Orthorhombic Cs2RuF2IBr3 from first principles

This crystal was modelled from Cs2RuF2Br4 (I4/mmm; itself a constructed crystal) by replacing 25% of the Br by I in an ordered pattern.

Structure relaxed by HSE06 in the program VASP. Relaxed separately: r2SCAN (VASP) and the machine-learned potential SevenNet-0.

Computing times, on virtual CPUs of a shared Intel Xeon server
Method | k-points | One run
HSE06 (VASP) | 2×2×2 | 6.7 min on 16 CPUs
r2SCAN (VASP) | 5×5×5 | 11 min on 16 CPUs
SevenNet-0 | n/a | under 1 s on 1 CPU
One run is the wall time to compute the 9-atom cell from scratch, at fixed geometry with those k-points, plus any analysis of its bands, orbitals and charges, which differs between methods. Semilocal runs correct the energies, forces and stresses of HSE06 (VASP) for a coarse k-mesh, and a single run's time leaves them out.

A machine-learned potential finds that this structure, once disturbed, distorts and gains at least 9 meV per atom. Spin-orbit coupling is left out of the properties listed below, though the crystal holds I. The formation energy's elemental references include the Br2 molecule and the I2 molecule. The HSE06 k-mesh is coarse, which can put its gap about 0.05 eV off. The spins were started parallel, and another order may lie lower.

data_Cs2RuF2IBr3
_symmetry_space_group_name_H-M 'Fmm2'
_symmetry_Int_Tables_number 42
_cell_length_a 10.566
_cell_length_b 11.403
_cell_length_c 10.753
_cell_angle_alpha 90
_cell_angle_beta 90
_cell_angle_gamma 90
loop_
_atom_site_label
_atom_site_fract_x
_atom_site_fract_y
_atom_site_fract_z
F1 0.3222 0 0.4983
I1 0 0 0.249
Br1 0 0 0.7637
Br2 0 0.28 0.4983
Ru1 0 0 0.9981
Cs1 0.25 0.25 0.2481

Property | Method and value
Band gap (eV) | HSE06 gives 2.30, r2SCAN gives 0.83
Formation energy (eV/atom) | HSE06 gives −1.604, r2SCAN gives −1.694, SevenNet-0 gives −1.444
Spin moment per atom (μB) | HSE06 gives 0.22, r2SCAN gives 0.22
Volume per atom (Å³) | HSE06 gives 35.99, r2SCAN gives 34.50, SevenNet-0 gives 34.56

In HSE06 the valence edge is mainly I p and Br p; the conduction edge is mainly Ru d. PBEsol in the program VASP disagrees on the band gap, giving 0.20 eV. PBEsol+DMFT in the program w2dynamics has no result, as its self-consistent loop didn't settle.

At 0 K, SevenNet-0 finds it unstable, with imaginary vibration at the zone centre (down to 33i cm⁻¹).